Relaxed structures: Pnma MoO3(100) on F-43m InP(100)

5 cells of MoO3(100) on 4 of InP(100), with [02-1] along [01-1]; the film is strained by +1.0% and −4.6% in the plane and +1.2% along its normal. The learned potential PET-MAD placed the film on the substrate, for up to three pairs of terminations. DFT then relaxed up to 6 Å on each side of the interface, with the rest of the substrate held and the rest of the film rigid, and the same atoms of each slab alone.

The interface (32 In, 30 Mo, 90 O and 32 P atoms), relaxed in r2SCAN+rVV10:
184
Lattice="0 8.3241 0 -8.3241 0 0 0 0 57.6" pbc="T T F"
In -0.001 0.005 6.933
In -4.163 4.167 6.933
P -4.161 1.784 7.138
P 0.001 2.387 7.14
P -8.323 5.946 7.138
P -4.161 6.549 7.14
In -6.242 2.08 8.693
In -2.084 2.08 8.694
In -6.247 6.242 8.694
In -2.08 6.242 8.693
P -6.236 4.16 10.182
P -2.088 4.161 10.181
P -6.25 8.323 10.181
P -2.074 8.322 10.182
In -4.162 0 11.645
In 0 0 11.645
In -4.162 4.162 11.645
In 0 4.162 11.645
P -4.162 2.081 13.116
P 0 2.081 13.116
P -4.162 6.243 13.116
P 0 6.243 13.116
In -6.243 2.081 14.588
In -2.081 2.081 14.588
In -6.243 6.243 14.588
In -2.081 6.243 14.588
P -6.243 0 16.059
P -2.081 0 16.059
P -6.243 4.162 16.059
P -2.081 4.162 16.059
In -4.162 0 17.531
In 0 0 17.531
In -4.162 4.162 17.531
In 0 4.162 17.531
P -4.162 2.081 19.002
P 0 2.081 19.002
P -4.162 6.243 19.002
P 0 6.243 19.002
In -6.243 2.081 20.474
In -2.081 2.081 20.474
In -6.243 6.243 20.474
In -2.081 6.243 20.474
P -6.243 0 21.945
P -2.081 0 21.945
P -6.243 4.162 21.945
P -2.081 4.162 21.945
In -4.162 0 23.417
In 0 0 23.417
In -4.162 4.162 23.417
In 0 4.162 23.417
P -4.193 2.072 24.858
P -0.002 2.083 24.869
P -8.296 6.238 24.888
P -4.168 6.253 24.871
In -2.115 2.177 26.334
In -6.257 2.041 26.392
In -6.221 6.089 26.421
In -2.078 6.3 26.363
P -1.768 0.104 27.781
P -2.488 4.242 27.836
P -6.249 8.231 27.834
P -6.03 4.04 27.968
In -0.123 4.081 28.46
In -3.985 0.079 28.925
O -4.415 1.627 30.476
O -0.827 3.533 30.541
O -6.305 5.486 30.549
O -7.82 0.292 30.561
O -3.189 7.113 30.564
Mo -7.823 0.238 32.232
Mo -4.491 1.888 32.191
Mo -1.117 3.549 32.236
O -5.347 3.598 32.235
Mo -6.179 5.268 32.208
O -2.021 5.291 32.252
Mo -2.87 6.911 32.261
O -3.701 0.3 32.635
O -0.371 1.934 32.581
O -2.86 2.819 32.596
O -7.018 6.959 32.59
O -6.183 1.154 32.705
O -1.22 7.777 32.665
O -7.845 4.464 32.765
O -4.531 6.091 32.76
O -2.849 6.926 34.55
O -7.866 0.296 34.641
O -4.548 2.016 34.57
O -1.225 3.648 34.55
O -6.186 5.272 34.634
O -2.064 1.149 34.839
O -0.379 6.147 34.85
O -7.063 2.811 34.85
O -3.701 4.487 34.851
O -5.354 7.823 34.85
Mo -6.226 1.197 35.154
Mo -2.903 2.858 35.155
Mo -7.893 4.523 35.155
Mo -4.569 6.181 35.155
Mo -1.231 7.852 35.156
O -6.216 1.166 36.819
O -2.887 2.831 36.819
O -7.881 4.496 36.819
O -4.552 6.16 36.819
O -1.222 7.825 36.819
O -3.72 0.335 37.413
O -0.391 2 37.413
O -5.385 3.665 37.413
O -2.056 5.33 37.413
O -7.05 6.994 37.413
Mo -3.688 0.272 39.082
Mo -0.358 1.936 39.082
Mo -5.353 3.601 39.082
Mo -2.023 5.266 39.082
Mo -7.018 6.931 39.082
O -7.863 0.399 39.398
O -4.534 2.063 39.398
O -1.204 3.728 39.398
O -6.199 5.393 39.398
O -2.869 7.058 39.398
O -2.08 1.284 39.587
O -7.075 2.948 39.587
O -3.745 4.613 39.587
O -0.415 6.278 39.587
O -5.41 7.943 39.587
O -3.761 0.43 41.521
O -0.431 2.095 41.521
O -5.426 3.759 41.521
O -2.096 5.424 41.521
O -7.091 7.089 41.521
O -6.3 1.319 41.711
O -2.97 2.984 41.711
O -7.965 4.649 41.711
O -4.635 6.314 41.711
O -1.306 7.978 41.711
Mo -2.161 1.442 42.029
Mo -7.156 3.107 42.029
Mo -3.826 4.771 42.029
Mo -0.497 6.436 42.029
Mo -5.491 8.101 42.029
O -2.128 1.379 43.699
O -7.122 3.043 43.699
O -3.793 4.708 43.699
O -0.463 6.373 43.699
O -5.458 8.038 43.699
O -7.954 0.552 44.304
O -4.624 2.217 44.304
O -1.294 3.882 44.304
O -6.289 5.547 44.304
O -2.959 7.212 44.304
Mo -7.984 0.601 45.973
Mo -4.654 2.265 45.973
Mo -1.325 3.93 45.973
Mo -6.319 5.595 45.973
Mo -2.99 7.26 45.973
O -3.806 0.486 46.302
O -0.476 2.151 46.302
O -5.471 3.816 46.302
O -2.141 5.481 46.302
O -7.136 7.146 46.302
O -6.266 1.271 46.472
O -2.937 2.935 46.472
O -7.931 4.6 46.472
O -4.601 6.265 46.472
O -1.272 7.93 46.472
O -7.942 0.467 48.435
O -4.612 2.132 48.435
O -1.282 3.797 48.435
O -6.277 5.461 48.435
O -2.947 7.126 48.435
O -2.074 1.253 48.627
O -7.069 2.917 48.627
O -3.739 4.582 48.627
O -0.409 6.247 48.627
O -5.404 7.912 48.627
Mo -6.228 1.146 48.956
Mo -2.899 2.811 48.956
Mo -7.893 4.475 48.956
Mo -4.564 6.14 48.956
Mo -1.234 7.805 48.956
O -6.255 1.192 50.618
O -2.925 2.857 50.618
O -7.92 4.522 50.618
O -4.59 6.186 50.618
O -1.261 7.851 50.618

The strained slab of Pnma MoO3(100) alone (30 Mo and 90 O atoms), relaxed in r2SCAN+rVV10:
120
Lattice="0 8.3241 0 -8.3241 0 0 0 0 33.6" pbc="T T F"
O -7.949 0.376 6.796
O -4.618 2.041 6.796
O -1.289 3.705 6.796
O -6.283 5.37 6.796
O -2.954 7.036 6.796
Mo -7.968 0.431 8.458
Mo -4.638 2.096 8.458
Mo -1.308 3.761 8.458
Mo -6.303 5.426 8.458
Mo -2.973 7.09 8.458
O -3.68 0.377 8.786
O -0.35 2.042 8.786
O -5.344 3.707 8.786
O -2.015 5.372 8.786
O -7.009 7.036 8.786
O -6.18 1.133 8.974
O -2.851 2.799 8.974
O -7.845 4.464 8.974
O -4.515 6.128 8.973
O -1.186 7.793 8.974
O -7.859 0.328 10.932
O -4.529 1.993 10.932
O -1.2 3.659 10.932
O -6.194 5.323 10.931
O -2.864 6.987 10.931
O -1.973 1.117 11.114
O -6.968 2.782 11.114
O -3.638 4.447 11.114
O -0.309 6.111 11.113
O -5.303 7.776 11.113
Mo -6.16 0.982 11.443
Mo -2.83 2.647 11.443
Mo -7.825 4.312 11.443
Mo -4.495 5.976 11.443
Mo -1.165 7.641 11.443
O -6.19 1.037 13.109
O -2.86 2.702 13.109
O -7.855 4.367 13.109
O -4.525 6.032 13.109
O -1.196 7.696 13.109
O -3.694 0.206 13.703
O -0.364 1.871 13.703
O -5.359 3.536 13.703
O -2.029 5.2 13.703
O -7.024 6.865 13.703
Mo -3.661 0.143 15.373
Mo -0.332 1.807 15.373
Mo -5.326 3.472 15.373
Mo -1.997 5.137 15.373
Mo -6.991 6.802 15.373
O -7.837 0.27 15.689
O -4.507 1.934 15.689
O -1.177 3.599 15.689
O -6.172 5.264 15.689
O -2.842 6.929 15.689
O -2.054 1.155 15.878
O -7.048 2.819 15.878
O -3.718 4.484 15.878
O -0.389 6.149 15.878
O -5.383 7.814 15.878
O -3.735 0.301 17.811
O -0.405 1.966 17.811
O -5.399 3.63 17.811
O -2.07 5.295 17.811
O -7.064 6.96 17.811
O -6.274 1.19 18.001
O -2.944 2.855 18.001
O -7.938 4.52 18.001
O -4.609 6.185 18.001
O -1.279 7.849 18.001
Mo -2.135 1.313 18.319
Mo -7.129 2.977 18.319
Mo -3.8 4.642 18.319
Mo -0.47 6.307 18.319
Mo -5.464 7.972 18.319
O -2.101 1.25 19.99
O -7.096 2.914 19.99
O -3.766 4.579 19.99
O -0.436 6.244 19.99
O -5.431 7.909 19.99
O -7.927 0.423 20.595
O -4.598 2.088 20.595
O -1.268 3.753 20.595
O -6.262 5.418 20.595
O -2.933 7.083 20.595
Mo -7.957 0.472 22.263
Mo -4.628 2.136 22.263
Mo -1.298 3.801 22.263
Mo -6.293 5.466 22.263
Mo -2.963 7.131 22.263
O -3.779 0.357 22.593
O -0.45 2.022 22.593
O -5.444 3.687 22.593
O -2.115 5.352 22.593
O -7.109 7.017 22.593
O -6.24 1.142 22.763
O -2.91 2.806 22.763
O -7.904 4.471 22.763
O -4.575 6.136 22.763
O -1.245 7.801 22.763
O -7.915 0.338 24.726
O -4.585 2.003 24.726
O -1.256 3.668 24.726
O -6.25 5.332 24.726
O -2.921 6.997 24.726
O -2.047 1.124 24.918
O -7.042 2.788 24.918
O -3.712 4.453 24.918
O -0.383 6.118 24.918
O -5.377 7.783 24.918
Mo -6.202 1.017 25.246
Mo -2.872 2.682 25.246
Mo -7.867 4.346 25.246
Mo -4.537 6.011 25.246
Mo -1.207 7.676 25.246
O -6.228 1.063 26.908
O -2.899 2.728 26.908
O -7.893 4.393 26.908
O -4.564 6.057 26.908
O -1.234 7.722 26.908

The interface (32 In, 30 Mo, 90 O and 32 P atoms), relaxed in r2SCAN+rVV10:
184
Lattice="0 8.3241 0 -8.3241 0 0 0 0 60.48" pbc="T T F"
P -4.158 2.026 7.858
P -8.32 6.188 7.858
In -5.768 2.087 9.68
In -2.56 2.091 9.69
In -1.606 6.25 9.68
In -6.722 6.253 9.69
P -6.248 0.008 11.092
P -2.081 0.005 11.088
P -6.243 4.167 11.088
P -2.086 4.17 11.092
In -0.003 0.025 12.587
In -0.002 4.137 12.583
In -4.165 4.187 12.587
In -4.164 8.3 12.583
P -4.162 2.081 14.051
P 0 2.081 14.051
P -4.162 6.243 14.051
P 0 6.243 14.051
In -6.243 2.081 15.523
In -2.081 2.081 15.523
In -6.243 6.243 15.523
In -2.081 6.243 15.523
P -6.243 0 16.994
P -2.081 0 16.994
P -6.243 4.162 16.994
P -2.081 4.162 16.994
In -4.162 0 18.466
In 0 0 18.466
In -4.162 4.162 18.466
In 0 4.162 18.466
P -4.162 2.081 19.937
P 0 2.081 19.937
P -4.162 6.243 19.937
P 0 6.243 19.937
In -6.243 2.081 21.409
In -2.081 2.081 21.409
In -6.243 6.243 21.409
In -2.081 6.243 21.409
P -6.243 0 22.88
P -2.081 0 22.88
P -6.243 4.162 22.88
P -2.081 4.162 22.88
In -4.162 0 24.352
In 0 0 24.352
In -4.162 4.162 24.352
In 0 4.162 24.352
P -4.162 2.081 25.823
P 0 2.081 25.823
P -4.162 6.243 25.823
P 0 6.243 25.823
In -6.232 2.114 27.273
In -2.091 2.107 27.318
In -6.233 6.179 27.275
In -2.1 6.242 27.344
P -6.408 8.304 28.65
P -2.474 0.025 28.793
P -6.061 4.141 28.799
P -1.889 4.163 28.849
In -0.272 0.364 29.844
In -8.086 3.866 30.292
In -3.965 4.322 30.287
In -4.618 8.116 30.405
P -7.931 1.791 31.705
P -4.284 6.174 31.869
O -7.783 5.06 32.113
O -4.113 3.185 32.228
O -5.661 0.477 32.301
O -2.778 6.438 32.431
O -1.034 2.023 32.452
Mo -7.594 5.132 33.876
Mo -5.893 0.166 34.029
O -7.607 1.002 34.046
Mo -4.277 3.403 33.976
O -5.945 4.262 33.968
O -0.931 5.952 34.162
O -4.225 7.622 34.236
O -2.616 2.614 34.332
O -6.756 6.784 34.272
Mo -0.959 1.837 34.377
Mo -2.588 6.744 34.354
O -1.742 0.112 34.575
O -5.108 1.827 34.593
O -0.074 3.519 34.586
O -3.484 5.047 34.599
O -5.963 0.119 36.284
O -0.905 1.807 36.382
O -4.303 3.426 36.448
O -7.556 5.166 36.373
O -2.589 6.742 36.353
O -3.433 0.924 36.699
O -6.773 2.625 36.713
O -1.769 4.287 36.704
O -5.09 5.977 36.695
O -0.111 7.625 36.69
Mo -1.77 0.123 37.016
Mo -5.124 1.767 37.003
Mo -0.06 3.549 37.009
Mo -3.477 5.038 37.01
Mo -6.75 6.801 37.005
O -1.778 0.127 38.67
O -5.107 1.792 38.67
O -0.113 3.457 38.67
O -3.443 5.121 38.67
O -6.772 6.786 38.67
O -7.606 0.961 39.264
O -2.612 2.625 39.264
O -5.941 4.29 39.264
O -0.947 5.955 39.264
O -4.276 7.62 39.264
Mo -7.543 0.928 40.933
Mo -2.548 2.593 40.933
Mo -5.878 4.258 40.933
Mo -0.883 5.922 40.933
Mo -4.213 7.587 40.933
O -6.005 0.109 41.249
O -1.01 1.774 41.249
O -4.34 3.439 41.249
O -7.67 5.103 41.249
O -2.675 6.768 41.249
O -3.56 0.985 41.438
O -6.89 2.65 41.438
O -1.895 4.315 41.438
O -5.225 5.979 41.438
O -0.23 7.644 41.438
O -7.701 1.001 43.372
O -2.706 2.666 43.372
O -6.036 4.331 43.372
O -1.042 5.996 43.372
O -4.371 7.66 43.372
O -1.931 0.21 43.562
O -5.261 1.875 43.562
O -0.266 3.54 43.562
O -3.596 5.205 43.562
O -6.925 6.87 43.562
Mo -3.718 1.066 43.88
Mo -7.048 2.731 43.88
Mo -2.053 4.396 43.88
Mo -5.383 6.061 43.88
Mo -0.389 7.726 43.88
O -3.655 1.033 45.55
O -6.985 2.698 45.55
O -1.99 4.362 45.55
O -5.32 6.027 45.55
O -0.325 7.692 45.55
O -6.159 0.199 46.155
O -1.164 1.864 46.155
O -4.494 3.529 46.155
O -7.823 5.194 46.155
O -2.829 6.859 46.155
Mo -6.207 0.23 47.824
Mo -1.212 1.895 47.824
Mo -4.542 3.559 47.824
Mo -7.872 5.224 47.824
Mo -2.877 6.889 47.824
O -7.758 1.046 48.153
O -2.763 2.711 48.153
O -6.093 4.376 48.153
O -1.098 6.04 48.153
O -4.428 7.705 48.153
O -1.882 0.177 48.323
O -5.212 1.841 48.323
O -0.217 3.506 48.323
O -3.547 5.171 48.323
O -6.877 6.836 48.323
O -6.073 0.187 50.286
O -1.079 1.852 50.286
O -4.408 3.517 50.286
O -7.738 5.182 50.286
O -2.743 6.846 50.286
O -3.529 0.979 50.478
O -6.859 2.644 50.478
O -1.864 4.309 50.478
O -5.194 5.973 50.478
O -0.2 7.638 50.478
Mo -1.757 0.139 50.807
Mo -5.087 1.804 50.807
Mo -0.093 3.468 50.807
Mo -3.422 5.133 50.807
Mo -6.752 6.798 50.807
O -1.804 0.165 52.469
O -5.133 1.83 52.469
O -0.139 3.495 52.469
O -3.469 5.16 52.469
O -6.798 6.825 52.469
